Relaxed surfaces of Al13Ge2Zr5 (C2/m)

Miller indices refer to the conventional cell with roughly a = 12.4 Å, b = 9.1 Å, c = 8.8 Å, beta = 135.0°. A slab's termination, or an adsorbate's site, needn't be the most stable one. Unless it was free, the lattice is the bulk crystal's, which may come from another functional.

A (42-1) slab (65 Al, 10 Ge and 25 Zr atoms), relaxed in r2SCAN:
100
Lattice="7.6675 0 0 3.0435 19.1731 0 0 0 24.5379" pbc="T T F"
Ge 6.8 15.141 7.121
Ge 3.482 3.628 7.167
Al 3.458 11.657 7.441
Zr 1.723 5.649 7.543
Al 2.636 8.604 7.488
Zr 8.912 13.48 7.523
Al 4.107 14.37 7.498
Al 0.252 0.254 7.554
Al 2.896 0.912 7.567
Zr 5.584 1.967 7.555
Al 0.803 2.915 7.571
Al 4.441 6.633 7.634
Al 7.703 7.998 7.58
Zr 5.342 9.565 7.631
Al 8.203 10.675 7.578
Al 6.183 12.423 7.583
Al 9.86 16.249 7.622
Zr 5.073 17.144 7.615
Al 6.541 4.751 7.675
Al 7.851 18.243 7.674
Zr 6.328 6.677 9.816
Ge 4.297 8.491 9.848
Zr 6.013 14.353 9.83
Al 4.68 0.862 9.919
Al 7.454 1.829 9.901
Zr 2.669 2.779 9.918
Al 5.506 3.732 9.936
Al 8.317 4.687 9.915
Al 3.488 5.604 9.924
Al 1.52 7.493 9.866
Al 7.184 9.546 9.901
Zr 2.38 10.417 9.906
Al 5.2 11.451 9.923
Al 8.022 12.386 9.894
Al 3.151 13.312 9.871
Al 8.836 15.228 9.911
Ge 3.984 16.145 9.867
Zr 9.758 18.096 9.859
Al 4.901 19.054 9.915
Al 6.907 17.191 9.956
Al 6.466 0.728 12.235
Al 8.177 6.505 12.229
Zr 3.336 7.559 12.211
Al 7.865 14.184 12.244
Ge 1.671 1.733 12.262
Al 4.53 2.705 12.287
Zr 7.383 3.6 12.327
Al 2.542 4.653 12.309
Al 5.36 5.579 12.269
Al 6.189 8.453 12.251
Ge 9.048 9.426 12.276
Al 4.253 10.431 12.303
Zr 7.092 11.296 12.255
Al 2.223 12.307 12.251
Al 5.068 13.248 12.252
Zr 3.048 15.166 12.269
Al 5.897 16.147 12.294
Al 8.694 17.084 12.286
Al 3.873 18.025 12.287
Zr 6.67 19.036 12.283
Zr 0.672 0.742 14.632
Al 3.535 1.612 14.637
Al 7.231 5.555 14.614
Al 2.402 6.471 14.623
Al 5.213 7.426 14.602
Zr 8.05 8.38 14.62
Al 3.265 9.329 14.636
Al 6.039 10.296 14.618
Al 8.862 11.278 14.623
Al 6.856 13.14 14.582
Al 4.927 15.104 14.627
Al 5.74 17.945 14.644
Al 8.563 18.881 14.615
Ge 6.422 2.667 14.689
Al 1.531 3.666 14.672
Zr 4.391 4.481 14.722
Zr 4.004 12.236 14.679
Ge 9.779 14.187 14.671
Zr 7.75 15.978 14.708
Al 2.944 17.019 14.667
Zr 5.377 1.594 16.907
Al 6.278 4.526 16.904
Al 4.178 6.407 16.863
Al 5.912 12.089 16.864
Zr 8.69 13.188 16.922
Al 3.903 14.083 16.916
Al 2.516 0.484 16.959
Al 3.016 3.161 16.958
Zr 1.329 5.51 16.995
Al 2.249 8.244 16.966
Zr 5.136 9.192 16.983
Al 7.824 10.247 16.971
Al 2.799 10.905 16.983
Al 9.656 15.962 17.04
Zr 4.85 16.852 17.014
Al 7.58 17.909 16.955
Al 0.416 2.555 17.05
Al 10.305 18.675 17.097
Ge 7.237 7.531 17.371
Ge 6.962 15.191 17.417

A (22-3) slab (65 Al, 10 Ge and 25 Zr atoms), relaxed in r2SCAN:
100
Lattice="7.6773 0 0 3.0363 19.156 0 0 0 24.5469" pbc="T T F"
Ge 7.448 7.823 7.198
Ge 3.495 11.581 7.185
Al 2.886 0.945 7.528
Zr 5.706 1.952 7.522
Al 3.466 3.688 7.518
Al 4.196 14.379 7.481
Al 6.819 14.987 7.541
Al 10.608 19.007 7.463
Al 0.773 2.924 7.587
Zr 1.598 5.853 7.554
Al 2.544 8.622 7.648
Zr 5.369 9.591 7.562
Al 6.24 12.339 7.597
Zr 9.162 13.333 7.637
Al 9.976 16.247 7.571
Zr 5.115 17.258 7.623
Al 7.909 18.28 7.565
Al 6.517 4.796 7.676
Al 4.421 6.718 7.656
Al 8.17 10.532 7.663
Al 3.929 2.069 9.841
Zr 8.037 16.342 9.791
Ge 6.12 18.337 9.836
Al 5.896 0.145 9.876
Zr 1.076 1.033 9.894
Al 6.72 2.978 9.884
Al 1.855 3.994 9.885
Al 7.541 5.86 9.92
Al 2.691 6.811 9.937
Al 5.527 7.776 9.906
Zr 8.337 8.682 9.896
Zr 4.291 12.527 9.852
Al 7.195 13.426 9.948
Ge 2.382 14.465 9.879
Al 5.197 15.39 9.9
Al 3.236 17.343 9.89
Zr 4.708 4.906 9.956
Al 3.529 9.641 9.96
Al 6.346 10.618 9.951
Al 9.166 11.513 9.978
Zr 3.943 0.179 12.186
Ge 1.994 2.087 12.244
Al 8.191 14.539 12.249
Zr 3.344 15.461 12.196
Al 9.029 17.414 12.24
Al 6.809 1.102 12.263
Al 4.855 3.02 12.266
Zr 7.681 3.991 12.273
Al 2.831 4.962 12.281
Ge 5.692 5.894 12.303
Al 8.554 6.879 12.284
Al 6.561 8.829 12.257
Al 1.693 9.723 12.307
Al 4.534 10.71 12.286
Al 2.531 12.598 12.298
Al 5.361 13.569 12.273
Al 6.188 16.427 12.261
Al 4.161 18.309 12.29
Zr 3.742 7.802 12.361
Zr 7.377 11.676 12.351
Al 2.158 0.205 14.641
Al 4.995 1.17 14.61
Al 7.822 2.121 14.626
Zr 2.977 3.075 14.591
Al 5.525 11.747 14.647
Al 3.527 13.711 14.599
Al 9.233 15.624 14.569
Al 4.376 16.519 14.596
Al 7.193 17.496 14.587
Al 5.831 3.987 14.662
Al 0.966 5.003 14.663
Al 3.756 5.912 14.706
Zr 6.609 6.949 14.653
Al 1.79 7.836 14.671
Ge 4.602 8.801 14.711
Al 7.486 9.794 14.657
Ge 8.339 12.673 14.668
Zr 6.431 14.61 14.695
Zr 10.062 18.456 14.651
Zr 2.684 10.795 14.756
Al 3.265 1.263 16.891
Al 1.169 3.185 16.871
Zr 5.606 9.879 16.924
Zr 9.237 13.804 16.909
Al 4.482 14.798 16.95
Al 10.229 16.605 16.884
Al 8.177 18.515 16.899
Zr 6.087 2.128 16.993
Al 4.22 4.293 17.029
Al 6.912 5.057 16.96
Zr 1.98 6.03 17.025
Al 4.8 7.036 17.019
Al 2.813 8.858 16.982
Al 8.424 10.89 16.975
Al 3.903 12.151 17.006
Zr 5.353 17.546 16.985
Al 7.791 8.13 17.084
Al 6.526 12.758 17.066
Ge 0.238 0.158 17.349
Ge 7.227 15.556 17.362

A (11-1) slab (26 Al, 4 Ge and 10 Zr atoms), relaxed in r2SCAN with the first 14 atoms held:
40
Lattice="7.6675 0 0 -2.6839 7.1929 0 0 0 27.1764" pbc="T T F"
Al 0.831 5.81 11.542
Al 2.676 3.48 11.86
Al 4.52 1.149 12.178
Zr 3.629 5.99 12.529
Al 5.491 3.654 12.772
Al -0.299 1.31 13.112
Al -1.209 6.181 13.378
Zr 0.657 3.855 13.799
Al 2.493 1.481 14.042
Ge 1.678 6.321 14.384
Al 3.511 3.954 14.691
Zr 5.356 1.623 15.009
Al 4.517 6.485 15.328
Ge -1.319 4.117 15.635
Zr 5.713 0.449 7.645
Al 4.848 5.336 7.898
Ge -0.744 2.821 8.013
Al 0.788 0.48 8.489
Zr -0.011 5.383 8.731
Ge 3.352 0.882 8.813
Al 1.808 3.093 9.135
Al 2.842 5.507 9.64
Zr 4.705 3.057 9.831
Al 6.55 0.768 10.366
Al -2.019 5.638 10.614
Al -0.156 3.31 10.971
Zr 1.754 0.967 11.185
Al 0.567 1.747 15.978
Zr -0.308 6.585 16.209
Al 1.542 4.262 16.567
Al 3.264 1.973 16.778
Al 2.524 6.902 17.256
Zr 4.354 4.437 17.514
Al 6.308 2.129 17.863
Al -2.39 6.996 18.319
Al -0.585 4.638 18.459
Zr 1.412 2.356 18.775
Al 2.946 0.011 19.085
Al 1.929 5.155 19.102
Al 4.128 2.306 19.344

A (31-1) slab (39 Al, 6 Ge and 15 Zr atoms), relaxed in r2SCAN with the first 22 atoms held:
60
Lattice="7.6675 0 0 0.3678 12.5998 0 0 0 25.5895" pbc="T T F"
Zr 4.013 7.256 10.898
Al 1.215 6.273 11.096
Al 6.035 5.341 11.274
Al 3.242 4.415 11.463
Zr 0.38 3.45 11.622
Al 5.185 2.486 11.782
Al 2.393 1.559 11.971
Al 7.212 0.628 12.149
Zr 4.782 12.245 12.347
Al 1.952 11.4 12.554
Ge 6.733 10.396 12.713
Al 3.895 9.455 12.893
Zr 1.041 8.565 13.009
Al 5.875 7.543 13.229
Al 3.06 6.634 13.42
Al 0.245 5.725 13.612
Zr 5.078 4.702 13.831
Al 2.225 3.812 13.947
Ge 7.054 2.872 14.128
Al 4.167 1.868 14.287
Zr 1.338 1.023 14.494
Al 6.207 0.039 14.692
Al 4.055 12.436 7.657
Al 1.546 12.245 7.89
Al 5.79 10.536 8.027
Zr 2.954 9.766 8.135
Al 5.137 7.893 8.292
Al 7.828 8.634 8.282
Al 2.173 6.897 8.63
Ge 1.342 3.984 8.83
Zr 7.086 5.844 8.766
Al 4.284 5.023 9.017
Al 6.173 3.149 9.333
Zr 3.304 2.171 9.368
Al 5.554 0.435 9.577
Al 0.544 1.294 9.752
Zr 7.765 10.935 10.147
Al 2.976 11.966 10.111
Al 4.844 10.015 10.423
Ge 2.011 9.053 10.526
Al 6.837 8.061 10.717
Al 3.742 11.698 14.86
Al 0.973 10.779 15.054
Zr 5.76 9.817 15.207
Al 2.917 8.853 15.401
Al 7.779 7.933 15.546
Al 4.908 7.013 15.752
Zr 2.107 6.031 16.031
Al 6.922 5.203 16.131
Al 1.147 3.223 16.381
Zr 5.996 2.376 16.547
Ge 4.279 4.474 16.644
Al 3.196 1.255 16.737
Al 0.23 0.259 17.094
Al 5.568 12.136 17.164
Zr 2.861 11.065 17.392
Al 7.666 10.191 17.528
Al 1.826 8.321 17.785
Zr 6.739 7.507 18.001
Ge 5.097 9.633 18.044
